Computed properties of CuHg2InTe4 (Cm)

This crystal was derived from CuHg2InSe4 (Cm; itself a constructed crystal) by replacing Se by Te.

We optimised the atoms and lattice with plane-wave PBEsol in our DFT code, keeping the symmetry. We then ran the hybrid HSE06 (VASP) on the result. For comparison we relaxed it with the machine-learned potential MACE-MPA-0 and r2SCAN (our DFT code).

Computing times, on virtual CPUs of a shared AMD EPYC server
Method | k-points | One run
PBEsol (our DFT code) | 6×4×6 | 2.2 min on 1 CPU
r2SCAN (our DFT code) | 6×4×6 | 2 min on 1 CPU
HSE06 (VASP) | 3×2×3 | not given
HISS (our DFT code) | 4×3×4 | 2.4 min on 2 CPUs
MACE-MPA-0 | n/a | under 1 s on 1 CPU
One run is the wall time to compute the 8-atom cell from scratch, at fixed geometry with those k-points, plus any analysis of its bands, orbitals and charges, which differs between methods. Semilocal runs correct the energies, forces and stresses of HISS (our DFT code) for a coarse k-mesh, and a single run's time leaves them out.

Spin-orbit coupling is left out of the properties listed below, though the crystal holds Hg and Te.

Property | PBEsol | HSE06 | MACE-MPA-0 | r2SCAN
Band gap (eV) | 0.00 | 0.46 | n/a | 0.00
Formation energy (eV/atom) | −0.161 | n/a | −0.230 | −0.261
Volume per atom (Å³) | 31.88 | n/a | 34.08 | 32.81
Bulk modulus (GPa) | 44 | n/a | 37 | 42
Shear modulus (GPa) | 16 | n/a | 14 | 16
Debye temperature from elasticity (K) | 159 | n/a | 151 | 161
Highest TO phonon at Γ (cm⁻¹) | 170 | n/a | 153 | 166

It has no band gap in PBEsol. The hybrid HISS in our DFT code disagrees on the band gap, giving 0.77 eV.

At 0 K, PBEsol finds no imaginary vibration at the zone centre.

The crystal is monoclinic (Cm). Its primitive cell in POSCAR format:
CuHg2InTe4
1.0
0 4.4756 0
-3.6137 0 6.8447
8.3213 -2.2378 0.0082
Cu Te In Hg
1 4 1 2
Direct
0.9989 0 0.9979
0.9456 0.2676 0.8912
0.6946 0.7058 0.3891
0.4468 0.817 0.8935
0.1734 0.1781 0.3468
0.5044 0.5287 0.0087
0.7552 0.1168 0.5103
0.2586 0.5798 0.5172

In has 4 Te at 2.80 to 2.86 Å; Cu has 4 Te at 2.57 to 2.61 Å; Hg has 4 Te at 2.75 to 2.85 Å.